Relaxed structures: I4/mmm Ca4Bi2O(001) on Pnma YF3(010)

4 cells of Ca4Bi2O(001) on 3 of YF3(010), with [1-10] along [100]; the film is strained by −2.5% and −4.6% in the plane and +2.1% along its normal. The learned potential PET-MAD placed the film on the substrate, for up to three pairs of terminations. DFT then relaxed up to 6 Å on each side of the interface, with the rest of the substrate held and the rest of the film rigid, and the same atoms of each slab alone.

The interface (24 Bi, 48 Ca, 108 F, 12 O and 36 Y atoms), relaxed in r2SCAN+rVV10:
228
Lattice="0 6.3697 0 -13.0189 0 0 0 0 57.6" pbc="T T F"
F -9.278 1.006 6.605
F -4.939 1.006 6.605
F -0.599 1.006 6.605
F -10.25 4.191 6.605
F -5.91 4.191 6.605
F -1.571 4.191 6.605
F -11.294 0.131 7.829
F -6.954 0.131 7.829
F -2.614 0.131 7.829
F -12.57 3.318 7.829
F -8.231 3.318 7.829
F -3.891 3.318 7.829
Y -10.507 2.375 7.873
Y -6.168 2.375 7.873
Y -1.828 2.375 7.873
Y -9.02 5.559 7.872
Y -4.68 5.559 7.872
Y -0.341 5.559 7.872
F -9.229 1.052 9.189
F -4.889 1.052 9.189
F -0.55 1.052 9.189
F -10.299 4.237 9.191
F -5.959 4.237 9.191
F -1.619 4.237 9.191
F -11.368 2.14 10.024
F -7.028 2.14 10.024
F -2.689 2.14 10.024
F -12.499 5.327 10.024
F -8.159 5.327 10.024
F -3.819 5.327 10.024
Y -12.746 0.836 11.316
Y -8.407 0.836 11.316
Y -4.067 0.836 11.316
F -9.048 3.051 11.325
F -4.709 3.051 11.325
F -0.369 3.051 11.325
Y -11.126 4.021 11.316
Y -6.786 4.021 11.316
Y -2.446 4.021 11.316
F -10.478 6.234 11.325
F -6.138 6.234 11.325
F -1.799 6.234 11.325
F -11.36 2.127 12.604
F -7.02 2.127 12.604
F -2.68 2.127 12.604
F -12.508 5.311 12.604
F -8.169 5.311 12.604
F -3.829 5.311 12.604
F -9.19 1.058 13.467
F -4.85 1.058 13.467
F -0.511 1.058 13.467
F -10.338 4.243 13.467
F -5.999 4.243 13.467
F -1.659 4.243 13.467
F -11.218 0.134 14.744
F -6.879 0.134 14.744
F -2.539 0.134 14.744
Y -10.578 2.351 14.744
Y -6.238 2.351 14.744
Y -1.898 2.351 14.744
F -12.65 3.319 14.744
F -8.31 3.319 14.744
F -3.97 3.319 14.744
Y -8.951 5.535 14.744
Y -4.611 5.535 14.744
Y -0.272 5.535 14.744
F -9.19 1.058 16.022
F -4.85 1.058 16.022
F -0.511 1.058 16.022
F -10.338 4.243 16.022
F -5.999 4.243 16.022
F -1.659 4.243 16.022
F -11.36 2.127 16.884
F -7.02 2.127 16.884
F -2.68 2.127 16.884
F -12.508 5.311 16.884
F -8.169 5.311 16.884
F -3.829 5.311 16.884
Y -12.747 0.834 18.162
Y -8.408 0.834 18.162
Y -4.068 0.834 18.162
F -9.049 3.051 18.162
F -4.709 3.051 18.162
F -0.369 3.051 18.162
Y -11.121 4.019 18.162
Y -6.781 4.019 18.162
Y -2.441 4.019 18.162
F -10.48 6.236 18.162
F -6.14 6.236 18.162
F -1.801 6.236 18.162
F -11.36 2.127 19.439
F -7.02 2.127 19.439
F -2.68 2.127 19.439
F -12.508 5.311 19.439
F -8.169 5.311 19.439
F -3.829 5.311 19.439
F -9.19 1.058 20.302
F -4.85 1.058 20.302
F -0.511 1.058 20.302
F -10.338 4.243 20.302
F -5.999 4.243 20.302
F -1.659 4.243 20.302
F -2.493 0.128 21.534
Y -6.244 2.368 21.535
F -8.355 3.313 21.533
Y -4.604 5.553 21.535
F -11.223 0.126 21.593
F -6.922 0.165 21.583
Y -10.584 2.339 21.611
Y -1.891 2.333 21.601
F -12.645 3.311 21.593
F -3.928 3.349 21.583
Y -8.958 5.518 21.601
Y -0.265 5.524 21.611
F -4.797 1.116 22.742
F -6.051 4.301 22.742
F -9.24 1.004 22.934
F -0.491 1.018 22.909
F -10.357 4.204 22.908
F -1.609 4.188 22.934
F -7.15 2.237 23.568
F -3.7 5.42 23.569
F -2.577 1.987 23.806
F -11.436 2.187 23.835
F -8.271 5.173 23.807
F -12.432 5.37 23.835
F -4.629 3.063 24.404
F -6.219 6.25 24.405
Y -4.261 0.827 24.904
Y -6.586 4.014 24.904
Y -8.201 0.801 24.986
Y -2.647 3.984 24.986
Y -12.833 0.903 25.124
Y -11.032 4.088 25.124
F -0.582 3.03 25.237
F -10.269 6.218 25.236
F -8.91 2.988 25.298
F -1.941 6.172 25.298
F -6.284 1.903 25.819
F -4.569 5.084 25.819
F -11.277 2.194 26.324
F -12.591 5.377 26.324
F -3.301 2.225 26.363
F -7.547 5.411 26.362
Ca -10.382 1.996 28.482
Ca -0.465 5.18 28.483
Ca -3.773 2.049 28.618
Ca -7.073 5.234 28.617
Bi -7.113 2.034 28.865
Bi -0.551 1.975 28.858
Bi -10.295 5.16 28.857
Bi -3.733 5.218 28.864
Ca -5.421 0.42 31.24
O -3.798 2.011 31.157
Ca -5.425 3.605 31.24
O -7.048 5.196 31.158
Ca -11.931 0.392 31.269
Ca -8.689 0.414 31.262
Ca -2.155 0.403 31.259
O -10.315 1.99 31.305
Ca -11.934 3.577 31.269
Ca -8.69 3.588 31.26
Ca -2.157 3.598 31.262
O -0.53 5.174 31.302
Bi -7.05 2 33.633
Bi -0.54 2 33.633
Bi -10.304 5.185 33.633
Bi -3.795 5.185 33.633
Ca -10.306 1.998 34.058
Ca -3.797 1.998 34.058
Ca -7.051 5.183 34.058
Ca -0.542 5.183 34.058
Ca -7.053 2 36.875
Ca -0.544 2 36.875
Ca -10.308 5.184 36.875
Ca -3.799 5.184 36.875
Bi -10.307 2 37.304
Bi -3.798 2 37.304
Bi -7.053 5.185 37.304
Bi -0.543 5.185 37.304
Ca -11.933 0.407 39.67
Ca -8.679 0.407 39.672
Ca -5.423 0.407 39.67
Ca -2.169 0.407 39.672
O -7.051 2.001 39.672
O -0.542 2.001 39.672
Ca -11.933 3.592 39.672
Ca -8.678 3.592 39.67
Ca -5.424 3.592 39.672
Ca -2.169 3.592 39.67
O -10.306 5.186 39.672
O -3.797 5.186 39.672
Bi -10.304 2 42.04
Bi -3.795 2 42.04
Bi -7.05 5.185 42.04
Bi -0.54 5.185 42.04
Ca -7.051 1.998 42.464
Ca -0.542 1.998 42.464
Ca -10.306 5.183 42.464
Ca -3.797 5.183 42.464
Ca -10.308 2 45.282
Ca -3.799 2 45.282
Ca -7.053 5.184 45.282
Ca -0.544 5.184 45.282
Bi -7.053 2 45.711
Bi -0.543 2 45.711
Bi -10.307 5.185 45.711
Bi -3.798 5.185 45.711
Ca -11.934 0.407 48.081
Ca -8.682 0.406 48.081
Ca -5.425 0.407 48.081
Ca -2.172 0.406 48.081
Ca -11.937 3.591 48.081
Ca -8.679 3.592 48.081
Ca -5.427 3.591 48.081
Ca -2.17 3.592 48.081
O -10.306 2 48.166
O -3.797 2 48.166
O -7.052 5.184 48.166
O -0.542 5.184 48.166
Bi -7.051 2.001 50.507
Bi -0.542 2.001 50.507
Bi -10.306 5.185 50.507
Bi -3.797 5.185 50.507
Ca -10.306 2 50.688
Ca -3.796 2 50.688
Ca -7.051 5.184 50.688
Ca -0.542 5.184 50.688

The strained slab of I4/mmm Ca4Bi2O(001) alone (24 Bi, 48 Ca and 12 O atoms), relaxed in r2SCAN+rVV10:
84
Lattice="0 6.3697 0 -13.0189 0 0 0 0 35.84" pbc="T T F"
Ca -10.291 1.893 6.871
Ca -3.782 1.893 6.872
Ca -7.037 5.078 6.872
Ca -0.528 5.078 6.871
Bi -7.037 1.893 7.1
Bi -0.527 1.893 7.1
Bi -10.292 5.078 7.1
Bi -3.782 5.078 7.099
O -10.292 1.893 9.408
O -3.782 1.893 9.405
O -7.037 5.078 9.406
O -0.528 5.078 9.408
Ca -11.92 0.302 9.491
Ca -8.665 0.3 9.491
Ca -5.411 0.302 9.49
Ca -2.156 0.299 9.49
Ca -11.918 3.487 9.49
Ca -8.664 3.485 9.491
Ca -5.408 3.487 9.49
Ca -2.153 3.484 9.49
Bi -7.037 1.894 11.89
Bi -0.527 1.894 11.89
Bi -10.291 5.079 11.89
Bi -3.782 5.079 11.89
Ca -10.293 1.892 12.314
Ca -3.784 1.892 12.314
Ca -7.039 5.077 12.314
Ca -0.529 5.077 12.314
Ca -7.04 1.893 15.132
Ca -0.531 1.893 15.132
Ca -10.295 5.078 15.132
Ca -3.786 5.078 15.132
Bi -10.294 1.894 15.561
Bi -3.785 1.894 15.561
Bi -7.04 5.079 15.561
Bi -0.53 5.079 15.561
Ca -11.92 0.301 17.927
Ca -8.666 0.301 17.928
Ca -5.41 0.301 17.927
Ca -2.156 0.301 17.928
O -7.039 1.895 17.929
O -0.529 1.895 17.929
Ca -11.92 3.486 17.928
Ca -8.665 3.486 17.927
Ca -5.411 3.486 17.928
Ca -2.156 3.486 17.927
O -10.293 5.08 17.929
O -3.784 5.08 17.929
Bi -10.291 1.894 20.297
Bi -3.782 1.894 20.297
Bi -7.037 5.079 20.297
Bi -0.527 5.079 20.297
Ca -7.039 1.892 20.721
Ca -0.529 1.892 20.721
Ca -10.293 5.077 20.721
Ca -3.784 5.077 20.721
Ca -10.295 1.893 23.539
Ca -3.786 1.893 23.539
Ca -7.04 5.078 23.539
Ca -0.531 5.078 23.539
Bi -7.04 1.894 23.968
Bi -0.53 1.894 23.968
Bi -10.294 5.079 23.968
Bi -3.785 5.079 23.968
Ca -11.921 0.301 26.338
Ca -8.669 0.3 26.338
Ca -5.412 0.301 26.338
Ca -2.159 0.3 26.338
Ca -11.924 3.485 26.338
Ca -8.666 3.486 26.338
Ca -5.414 3.485 26.338
Ca -2.157 3.486 26.338
O -10.293 1.893 26.422
O -3.784 1.893 26.422
O -7.039 5.078 26.422
O -0.529 5.078 26.422
Bi -7.039 1.895 28.764
Bi -0.529 1.895 28.764
Bi -10.293 5.079 28.764
Bi -3.784 5.079 28.764
Ca -10.293 1.893 28.944
Ca -3.783 1.893 28.944
Ca -7.038 5.078 28.944
Ca -0.529 5.078 28.944
